Relaxed structures: F-43m AlP(100) on C2/m PaOBr3(10-1)

8 cells of AlP(100) on 2 of PaOBr3(10-1), with [011] along [010]; the film is strained by +3.5% and −0.8% in the plane and −1.3% along its normal. The learned potential PET-MAD placed the film on the substrate, for up to three pairs of terminations. DFT then relaxed up to 6 Å on each side of the interface, with the rest of the substrate held and the rest of the film rigid, and the same atoms of each slab alone.

The interface (56 Al, 48 Br, 16 O, 56 P and 16 Pa atoms), relaxed in r2SCAN+rVV10:
192
Lattice="7.9976 0 0 0 15.3257 0 0 0 53.76" pbc="T T F"
Br 1.999 0.404 7.162
Br 5.998 0.404 7.162
Br 0.015 12.3 7.243
Br 4.014 12.3 7.243
Pa 3.997 14.385 8.911
Pa 7.996 14.385 8.911
O 1.996 13.857 9.61
O 5.995 13.857 9.61
Br 2.007 10.126 10.002
Br 6.005 10.126 10.002
Br 0.007 1.218 10.48
Br 4.006 1.218 10.48
O 3.993 12.85 10.789
O 7.991 12.85 10.789
Pa 1.996 12.334 11.511
Pa 5.995 12.334 11.511
Br 2.01 4.006 12.114
Br 6.009 4.006 12.114
Br 0 7.409 12.086
Br 3.999 7.409 12.086
Br 2.002 14.458 13.127
Br 6.001 14.458 13.127
Br 3.997 11.065 13.291
Br 7.996 11.065 13.291
Pa 1.999 6.055 13.819
Pa 5.998 6.055 13.819
O 0 5.539 14.529
O 3.999 5.539 14.529
Br 0 1.887 14.749
Br 3.999 1.887 14.749
Br 1.999 8.22 15.371
Br 5.998 8.22 15.371
O 1.999 4.569 15.592
O 5.998 4.569 15.592
Pa 0 4.053 16.301
Pa 3.999 4.053 16.301
Br 0 11.184 16.907
Br 3.999 11.184 16.907
Br 1.999 14.531 16.893
Br 5.998 14.531 16.893
Br 1.999 2.751 18.015
Br 5.998 2.751 18.015
Br 0 6.098 18.002
Br 3.999 6.098 18.002
Pa 0 13.229 18.607
Pa 3.999 13.229 18.607
O 1.999 12.713 19.317
O 5.998 12.713 19.317
Br 1.999 9.061 19.537
Br 5.998 9.061 19.537
Br 0 0.069 20.159
Br 3.999 0.069 20.159
O 0 11.743 20.38
O 3.999 11.743 20.38
Pa 1.999 11.227 21.09
Pa 5.998 11.227 21.09
Br 2.094 3.108 21.55
Br 6.091 3.104 21.52
Br 0.108 6.448 21.749
Br 4.083 6.447 21.749
Br 0.002 9.945 22.841
Br 4 9.944 22.84
Br 2.016 13.245 22.818
Br 6.012 13.248 22.815
Pa 6.096 5.039 23.332
Pa 2.097 5.039 23.371
Br 0.095 0.809 23.845
Br 4.066 0.816 23.851
O 0.111 4.392 24.008
O 4.083 4.396 24.012
O 6.096 3.442 25.056
Br 6.098 7.062 25.077
O 2.097 3.434 25.203
Br 2.099 7.033 25.159
Pa 0.074 2.784 25.595
Pa 4.121 2.79 25.602
Br 2.092 0.965 27.121
Br 6.092 1.271 27.169
Br 0.048 4.742 27.663
Br 4.212 4.747 27.671
Al 6.136 4.665 29.262
Al 2.14 0.9 29.734
Al 2.15 8.504 30.231
P 2.149 3.033 30.347
P 2.148 6.313 30.291
P 6.151 10.174 30.294
P 2.152 10.693 30.277
Al 6.15 12.378 30.28
P 2.152 14.072 30.288
P 6.152 14.582 30.321
P 6.145 6.657 30.371
P 6.146 2.72 30.451
Al 0.197 2.781 31.714
Al 4.1 2.779 31.715
Al 0.163 6.545 31.675
Al 4.133 6.545 31.676
Al 0.163 10.425 31.669
Al 4.141 10.425 31.669
Al 0.185 14.328 31.673
Al 4.119 14.329 31.673
P 0.155 0.87 33.112
P 4.146 0.869 33.114
P 0.153 4.683 33.126
P 4.147 4.682 33.126
P 0.159 8.498 33.063
P 4.141 8.498 33.063
P 0.14 12.366 33.053
P 4.164 12.366 33.052
Al 2.15 0.859 34.416
Al 6.15 0.859 34.409
Al 2.15 4.687 34.422
Al 6.149 4.684 34.414
Al 2.15 8.513 34.4
Al 6.149 8.514 34.389
Al 2.152 12.353 34.385
Al 6.151 12.356 34.398
P 2.151 2.772 35.792
P 6.149 2.772 35.792
P 2.151 6.603 35.792
P 6.149 6.603 35.792
P 2.151 10.435 35.792
P 6.149 10.435 35.792
P 2.151 14.266 35.792
P 6.149 14.266 35.792
Al 0.151 2.773 37.108
Al 4.15 2.773 37.108
Al 0.151 6.604 37.108
Al 4.15 6.604 37.108
Al 0.151 10.436 37.108
Al 4.15 10.436 37.108
Al 0.151 14.267 37.108
Al 4.15 14.267 37.108
P 0.151 0.856 38.488
P 4.15 0.856 38.488
P 0.151 4.688 38.488
P 4.15 4.688 38.488
P 0.151 8.519 38.488
P 4.15 8.519 38.488
P 0.151 12.35 38.488
P 4.15 12.35 38.488
Al 2.151 0.857 39.804
Al 6.149 0.857 39.804
Al 2.151 4.689 39.804
Al 6.149 4.689 39.804
Al 2.151 8.52 39.804
Al 6.149 8.52 39.804
Al 2.151 12.352 39.804
Al 6.149 12.352 39.804
P 2.151 2.772 41.184
P 6.149 2.772 41.184
P 2.151 6.603 41.184
P 6.149 6.603 41.184
P 2.151 10.435 41.184
P 6.149 10.435 41.184
P 2.151 14.266 41.184
P 6.149 14.266 41.184
Al 0.149 2.778 42.483
Al 4.149 2.777 42.51
Al 0.151 6.609 42.51
Al 4.148 6.609 42.483
Al 0.149 10.441 42.483
Al 4.149 10.44 42.51
Al 0.151 14.271 42.51
Al 4.148 14.272 42.483
P 4.148 0.841 43.88
P 0.15 0.88 43.877
P 0.149 4.673 43.88
P 4.149 4.712 43.877
P 0.15 8.543 43.877
P 4.148 8.504 43.88
P 0.149 12.335 43.88
P 4.149 12.375 43.877
Al 2.147 0.868 45.222
Al 6.152 0.866 45.219
Al 2.153 4.697 45.219
Al 6.146 4.699 45.222
Al 2.147 8.53 45.222
Al 6.152 8.528 45.219
Al 2.153 12.36 45.219
Al 6.146 12.362 45.222
Al 0.149 2.784 46.412
Al 4.148 6.616 46.412
Al 0.149 10.447 46.412
Al 4.148 14.279 46.412
P 2.336 2.782 46.629
P 5.96 2.781 46.626
P 1.961 6.613 46.626
P 6.335 6.614 46.629
P 2.336 10.445 46.629
P 5.96 10.444 46.626
P 1.961 14.276 46.626
P 6.335 14.277 46.629

The strained slab of F-43m AlP(100) alone (56 Al and 56 P atoms), relaxed in r2SCAN+rVV10:
112
Lattice="7.9976 0 0 0 15.3257 0 0 0 30.24" pbc="T T F"
Al 2.153 0.842 6.891
P 2.154 3.027 6.95
Al 6.152 4.672 6.894
Al 2.153 8.503 6.892
P 2.154 10.689 6.95
Al 6.151 12.335 6.894
P 6.153 2.486 6.953
P 2.154 6.317 6.95
P 6.153 6.858 6.952
P 6.153 10.149 6.953
P 2.154 13.981 6.95
P 6.153 14.521 6.953
Al 0.156 2.756 8.332
Al 4.153 2.757 8.331
Al 0.156 6.588 8.331
Al 4.153 6.587 8.331
Al 0.156 10.419 8.332
Al 4.153 10.419 8.332
Al 0.156 14.251 8.332
Al 4.152 14.251 8.332
P 0.168 0.841 9.736
P 4.144 0.841 9.735
P 0.145 4.672 9.735
P 4.167 4.672 9.736
P 0.168 8.503 9.736
P 4.144 8.503 9.735
P 0.145 12.335 9.735
P 4.167 12.335 9.736
Al 6.154 0.841 11.043
Al 2.156 4.673 11.043
Al 6.154 8.504 11.043
Al 2.155 12.335 11.043
Al 2.156 0.841 11.057
Al 6.155 4.673 11.057
Al 2.156 8.504 11.057
Al 6.155 12.335 11.057
P 2.156 2.757 12.433
P 6.154 2.757 12.433
P 2.156 6.588 12.433
P 6.154 6.588 12.433
P 2.156 10.419 12.433
P 6.154 10.419 12.433
P 2.156 14.251 12.433
P 6.154 14.251 12.433
Al 0.156 2.758 13.749
Al 4.155 2.758 13.749
Al 0.156 6.589 13.749
Al 4.155 6.589 13.749
Al 0.156 10.421 13.749
Al 4.155 10.421 13.749
Al 0.156 14.252 13.749
Al 4.155 14.252 13.749
P 0.156 0.841 15.13
P 4.155 0.841 15.13
P 0.156 4.672 15.13
P 4.155 4.672 15.13
P 0.156 8.504 15.13
P 4.155 8.504 15.13
P 0.156 12.335 15.13
P 4.155 12.335 15.13
Al 2.155 0.842 16.446
Al 6.154 0.842 16.446
Al 2.155 4.674 16.446
Al 6.154 4.674 16.446
Al 2.155 8.505 16.446
Al 6.154 8.505 16.446
Al 2.155 12.336 16.446
Al 6.154 12.336 16.446
P 2.156 2.757 17.826
P 6.154 2.757 17.826
P 2.156 6.588 17.826
P 6.154 6.588 17.826
P 2.156 10.419 17.826
P 6.154 10.419 17.826
P 2.156 14.251 17.826
P 6.154 14.251 17.826
Al 0.154 2.762 19.124
Al 4.153 6.594 19.124
Al 0.154 10.425 19.124
Al 4.153 14.257 19.124
Al 4.154 2.762 19.151
Al 0.156 6.593 19.151
Al 4.154 10.425 19.151
Al 0.156 14.256 19.151
P 4.153 0.826 20.521
P 0.155 0.865 20.519
P 0.154 4.657 20.521
P 4.154 4.697 20.519
P 0.155 8.528 20.519
P 4.153 8.489 20.521
P 0.154 12.32 20.521
P 4.154 12.36 20.519
Al 2.152 0.852 21.863
Al 6.157 0.851 21.86
Al 2.158 4.682 21.86
Al 6.151 4.684 21.863
Al 2.152 8.515 21.863
Al 6.157 8.513 21.86
Al 2.158 12.345 21.86
Al 6.151 12.347 21.863
Al 0.154 2.769 23.053
Al 4.153 6.601 23.053
Al 0.154 10.432 23.053
Al 4.153 14.263 23.053
P 2.341 2.767 23.27
P 5.965 2.766 23.267
P 1.966 6.598 23.267
P 6.34 6.599 23.27
P 2.341 10.43 23.27
P 5.965 10.429 23.267
P 1.966 14.26 23.267
P 6.34 14.262 23.27

The interface (56 Al, 48 Br, 16 O, 56 P and 16 Pa atoms), relaxed in r2SCAN+rVV10:
192
Lattice="7.9976 0 0 0 15.3257 0 0 0 53.76" pbc="T T F"
Br 1.999 0.404 6.752
Br 5.998 0.404 6.752
Br 0.015 12.3 6.832
Br 4.014 12.3 6.832
Pa 3.997 14.385 8.5
Pa 7.996 14.385 8.5
O 1.996 13.857 9.199
O 5.995 13.857 9.199
Br 2.007 10.126 9.592
Br 6.005 10.126 9.592
Br 0.007 1.218 10.069
Br 4.006 1.218 10.069
O 3.993 12.85 10.378
O 7.991 12.85 10.378
Pa 1.996 12.334 11.1
Pa 5.995 12.334 11.1
Br 2.01 4.006 11.704
Br 6.009 4.006 11.704
Br 0 7.409 11.676
Br 3.999 7.409 11.676
Br 2.002 14.458 12.717
Br 6.001 14.458 12.717
Br 3.997 11.065 12.881
Br 7.996 11.065 12.881
Pa 1.999 6.055 13.408
Pa 5.998 6.055 13.408
O 0 5.539 14.118
O 3.999 5.539 14.118
Br 0 1.887 14.338
Br 3.999 1.887 14.338
Br 1.999 8.22 14.96
Br 5.998 8.22 14.96
O 1.999 4.569 15.181
O 5.998 4.569 15.181
Pa 0 4.053 15.891
Pa 3.999 4.053 15.891
Br 0 11.184 16.496
Br 3.999 11.184 16.496
Br 1.999 14.531 16.482
Br 5.998 14.531 16.482
Br 1.999 2.751 17.605
Br 5.998 2.751 17.605
Br 0 6.098 17.591
Br 3.999 6.098 17.591
Pa 0 13.229 18.196
Pa 3.999 13.229 18.196
O 1.999 12.713 18.906
O 5.998 12.713 18.906
Br 1.999 9.061 19.126
Br 5.998 9.061 19.126
Br 0 0.069 19.749
Br 3.999 0.069 19.749
O 0 11.743 19.969
O 3.999 11.743 19.969
Pa 1.999 11.227 20.679
Pa 5.998 11.227 20.679
Br 0.886 3.861 21.197
Br 4.957 3.855 21.212
Br 0.034 9.985 22.449
Br 4.029 9.969 22.439
Br 5.963 13.226 22.419
Br 1.986 13.254 22.392
Br 2.906 6.62 22.559
Br 6.905 6.666 22.612
Br 6.949 1.209 22.828
Br 2.932 1.341 22.856
Pa 0.916 4.802 23.692
Pa 4.951 4.808 23.702
O 2.939 4.088 24.197
O 6.937 4.053 24.15
O 0.91 2.926 25.265
O 4.975 2.926 25.262
Pa 6.945 1.93 25.374
Pa 2.945 2.16 25.412
Br 1.034 15.199 25.38
Br 4.865 15.2 25.37
Br 0.99 6.492 25.76
Br 4.89 6.505 25.768
P 2.974 3.964 27.667
P 2.992 11.601 27.668
Br 6.971 4.292 27.822
P 6.99 8.718 27.779
P 6.973 0.593 27.857
Br 2.975 0.28 28.094
Al 1.184 4.172 29.117
Al 4.771 4.172 29.114
Al 0.78 0.443 29.29
Al 5.175 0.444 29.294
Al 0.482 8.161 29.32
Al 5.499 8.16 29.319
Al 1.521 11.836 29.306
Al 4.462 11.836 29.307
P 1.001 6.143 30.467
P 4.971 6.144 30.465
P 0.979 2.36 30.631
P 4.984 2.363 30.632
P 0.964 13.784 30.567
P 5.009 13.785 30.569
P 1.014 9.996 30.679
P 4.971 9.996 30.68
Al 6.986 6.122 31.842
Al 2.988 6.184 31.847
Al 2.983 2.349 31.933
Al 6.982 2.343 31.937
Al 2.987 13.842 31.899
Al 6.987 13.778 31.919
Al 2.992 9.973 31.995
Al 6.991 10.008 31.956
P 2.989 0.421 33.297
P 6.987 0.397 33.288
P 2.988 4.282 33.285
P 6.987 4.259 33.302
P 2.989 8.039 33.314
P 6.988 8.039 33.272
P 2.989 11.933 33.311
P 6.988 11.906 33.335
Al 0.989 0.413 34.617
Al 4.988 0.413 34.617
Al 0.989 4.244 34.617
Al 4.988 4.244 34.617
Al 0.989 8.076 34.617
Al 4.988 8.076 34.617
Al 0.989 11.907 34.617
Al 4.988 11.907 34.617
P 0.989 2.327 35.998
P 4.988 2.327 35.998
P 0.989 6.159 35.998
P 4.988 6.159 35.998
P 0.989 9.99 35.998
P 4.988 9.99 35.998
P 0.989 13.822 35.998
P 4.988 13.822 35.998
Al 2.989 2.329 37.314
Al 6.987 2.329 37.314
Al 2.989 6.16 37.314
Al 6.987 6.16 37.314
Al 2.989 9.992 37.314
Al 6.987 9.992 37.314
Al 2.989 13.823 37.314
Al 6.987 13.823 37.314
P 2.989 0.412 38.694
P 6.988 0.412 38.694
P 2.989 4.243 38.694
P 6.988 4.243 38.694
P 2.989 8.075 38.694
P 6.988 8.075 38.694
P 2.989 11.906 38.694
P 6.988 11.906 38.694
Al 0.989 0.413 40.01
Al 4.988 0.413 40.01
Al 0.989 4.244 40.01
Al 4.988 4.244 40.01
Al 0.989 8.076 40.01
Al 4.988 8.076 40.01
Al 0.989 11.907 40.01
Al 4.988 11.907 40.01
P 0.988 2.329 41.37
P 4.985 2.329 41.402
P 0.986 6.16 41.402
P 4.987 6.16 41.37
P 0.988 9.992 41.37
P 4.985 9.992 41.402
P 0.986 13.823 41.402
P 4.987 13.823 41.37
Al 2.958 2.334 42.696
Al 7.014 2.334 42.689
Al 3.015 6.165 42.689
Al 6.957 6.166 42.696
Al 2.958 9.997 42.696
Al 7.014 9.997 42.689
Al 3.015 13.828 42.689
Al 6.957 13.829 42.696
P 2.986 0.415 44.085
P 6.982 0.421 44.088
P 6.985 4.247 44.085
P 2.983 4.253 44.088
P 2.986 8.078 44.085
P 6.982 8.084 44.088
P 2.983 11.916 44.088
P 6.985 11.91 44.085
Al 4.983 0.907 45.307
Al 4.986 3.773 45.304
Al 0.985 4.739 45.307
Al 0.987 7.605 45.304
Al 4.983 8.57 45.307
Al 4.986 11.436 45.304
Al 0.985 12.402 45.307
Al 0.987 15.268 45.304
P 4.944 2.341 47.002
P 0.945 6.172 47.002
P 4.944 10.004 47.002
P 0.945 13.835 47.002

The strained slab of F-43m AlP(100) alone (56 Al and 56 P atoms), relaxed in r2SCAN+rVV10:
112
Lattice="7.9976 0 0 0 15.3257 0 0 0 33.6" pbc="T T F"
P 7.031 0.398 7.121
P 3.033 4.229 7.122
P 7.031 8.06 7.123
P 3.033 11.893 7.122
Al 0.497 0.407 8.771
Al 5.567 0.406 8.771
Al 1.569 4.237 8.771
Al 4.496 4.237 8.772
Al 0.497 8.069 8.773
Al 5.567 8.069 8.773
Al 1.568 11.901 8.772
Al 4.496 11.901 8.772
P 1.032 2.322 10.055
P 5.033 2.322 10.055
P 1.034 6.153 10.055
P 5.031 6.153 10.055
P 1.032 9.986 10.055
P 5.033 9.986 10.055
P 1.034 13.818 10.055
P 5.031 13.818 10.055
Al 3.033 2.297 11.39
Al 7.031 2.347 11.392
Al 7.031 6.128 11.39
Al 3.032 6.179 11.392
Al 3.033 9.96 11.39
Al 7.031 10.011 11.392
Al 3.032 13.842 11.392
Al 7.032 13.791 11.39
P 3.033 0.407 12.788
P 7.032 0.406 12.76
P 3.033 4.238 12.76
P 7.031 4.238 12.788
P 3.033 8.07 12.788
P 7.031 8.069 12.76
P 3.033 11.9 12.76
P 7.031 11.901 12.788
Al 1.033 0.407 14.089
Al 5.032 0.407 14.089
Al 1.033 4.238 14.089
Al 5.032 4.238 14.089
Al 1.033 8.07 14.089
Al 5.032 8.07 14.089
Al 1.033 11.901 14.089
Al 5.032 11.901 14.089
P 1.033 2.322 15.469
P 5.032 2.322 15.469
P 1.033 6.153 15.469
P 5.032 6.153 15.469
P 1.033 9.985 15.469
P 5.032 9.985 15.469
P 1.033 13.816 15.469
P 5.032 13.816 15.469
Al 3.033 2.323 16.785
Al 7.031 2.323 16.785
Al 3.033 6.154 16.785
Al 7.031 6.154 16.785
Al 3.033 9.986 16.785
Al 7.031 9.986 16.785
Al 3.033 13.817 16.785
Al 7.031 13.817 16.785
P 3.033 0.406 18.166
P 7.032 0.406 18.166
P 3.033 4.237 18.166
P 7.032 4.237 18.166
P 3.033 8.069 18.166
P 7.032 8.069 18.166
P 3.033 11.9 18.166
P 7.032 11.9 18.166
Al 1.033 0.407 19.482
Al 5.032 0.407 19.482
Al 1.033 4.238 19.482
Al 5.032 4.238 19.482
Al 1.033 8.07 19.482
Al 5.032 8.07 19.482
Al 1.033 11.901 19.482
Al 5.032 11.901 19.482
P 1.032 2.323 20.841
P 5.031 6.154 20.841
P 1.032 9.986 20.841
P 5.031 13.817 20.841
P 5.029 2.323 20.873
P 1.03 6.154 20.873
P 5.029 9.986 20.873
P 1.03 13.817 20.873
Al 3.002 2.329 22.168
Al 7.058 2.328 22.161
Al 3.059 6.159 22.161
Al 7.001 6.16 22.168
Al 3.002 9.992 22.168
Al 7.058 9.991 22.161
Al 3.059 13.822 22.161
Al 7.001 13.823 22.168
P 3.03 0.409 23.556
P 7.026 0.416 23.56
P 3.027 4.247 23.56
P 7.029 4.241 23.556
P 3.03 8.072 23.556
P 7.026 8.079 23.56
P 3.027 11.91 23.56
P 7.029 11.904 23.556
Al 5.027 0.902 24.778
Al 5.029 3.768 24.776
Al 1.028 4.733 24.778
Al 1.031 7.599 24.776
Al 5.027 8.565 24.778
Al 5.029 11.431 24.776
Al 1.028 12.396 24.778
Al 1.031 15.262 24.776
P 4.987 2.335 26.473
P 0.989 6.166 26.473
P 4.987 9.998 26.473
P 0.989 13.829 26.473
